Relaxed structures: CaI2 on GaS

In the stack, the two sheets are strained by up to about 3% to share a cell.

The stack (Ca12Ga38I24S38), relaxed in r2SCAN+rVV10:
112
Lattice="15.5524 0 0 -7.7762 13.4687 0 0 0 25.8031" pbc="T T F"
S 4.092 0.473 6.998
S 10.232 1.181 6.998
S 0.818 1.89 6.999
S 6.957 2.597 6.998
S 13.096 3.308 6.999
S 3.683 4.017 6.998
S 9.825 4.727 6.998
S 0.408 5.435 7.002
S 6.547 6.146 6.998
S -2.865 6.855 7.002
S 3.273 7.56 7.001
S 9.413 8.271 6.999
S 0 8.979 7
S 6.14 9.688 6.999
S -3.273 10.398 7.001
S 2.866 11.105 7.001
S -6.548 11.815 7
S -0.407 12.522 7.001
S 5.73 13.232 7
Ga 0 0 8.083
Ga 6.138 0.707 8.08
Ga 12.276 1.417 8.08
Ga 2.865 2.128 8.079
Ga 9.004 2.837 8.077
Ga -0.41 3.544 8.082
Ga 5.732 4.252 8.077
Ga 11.871 4.962 8.082
Ga 2.455 5.668 8.083
Ga 8.593 6.379 8.078
Ga -0.819 7.091 8.083
Ga 5.319 7.8 8.081
Ga -4.095 8.509 8.083
Ga 2.045 9.214 8.082
Ga 8.187 9.923 8.08
Ga -1.226 10.633 8.082
Ga 4.913 11.342 8.082
Ga -4.502 12.053 8.081
Ga 1.64 12.761 8.082
Ga 0 0 10.521
Ga 6.14 0.706 10.509
Ga 12.28 1.418 10.516
Ga 2.864 2.124 10.513
Ga 9.006 2.836 10.504
Ga -0.409 3.544 10.521
Ga 5.729 4.252 10.503
Ga 11.871 4.964 10.517
Ga 2.454 5.668 10.518
Ga 8.593 6.382 10.508
Ga -0.818 7.089 10.524
Ga 5.317 7.799 10.515
Ga -4.094 8.509 10.521
Ga 2.046 9.216 10.522
Ga 8.185 9.926 10.519
Ga -1.227 10.633 10.521
Ga 4.911 11.342 10.521
Ga -4.502 12.051 10.519
Ga 1.641 12.761 10.517
S 4.099 0.476 11.59
S 10.23 1.19 11.588
S 0.822 1.89 11.601
S 6.96 2.601 11.569
S 13.092 3.31 11.599
S 3.69 4.011 11.586
S 9.815 4.727 11.579
S 0.41 5.432 11.606
S 6.546 6.136 11.578
S -2.869 6.854 11.605
S 3.275 7.555 11.601
S 9.407 8.267 11.596
S 0.001 8.98 11.608
S 6.138 9.684 11.601
S -3.273 10.4 11.606
S 2.865 11.108 11.605
S -6.546 11.814 11.604
S -0.405 12.53 11.594
S 5.729 13.234 11.604
I -0.985 6.905 15.249
I 6.791 11.396 15.248
I 2.894 0.169 15.256
I 10.682 0.162 15.258
I -0.986 2.413 15.25
I 6.787 2.412 15.275
I 2.895 4.666 15.261
I 10.687 4.658 15.264
I 6.793 6.913 15.265
I -4.871 9.151 15.252
I 2.901 9.152 15.251
I -0.99 11.387 15.256
Ca 0.309 0.17 17.028
Ca 8.087 0.168 17.03
Ca 4.196 2.414 17.03
Ca 11.976 2.414 17.029
Ca 0.309 4.66 17.028
Ca 8.087 4.661 17.031
Ca -3.576 6.905 17.028
Ca 4.197 6.906 17.029
Ca 0.31 9.149 17.027
Ca 8.087 9.151 17.028
Ca -3.578 11.393 17.028
Ca 4.199 11.393 17.028
I 5.493 0.169 18.8
I 13.27 0.17 18.8
I 1.606 2.415 18.8
I 9.382 2.415 18.8
I -2.282 4.66 18.801
I 5.493 4.66 18.8
I 1.605 6.905 18.801
I 9.382 6.904 18.8
I -2.283 9.149 18.801
I 5.493 9.15 18.8
I -6.171 11.394 18.8
I 1.605 11.394 18.801
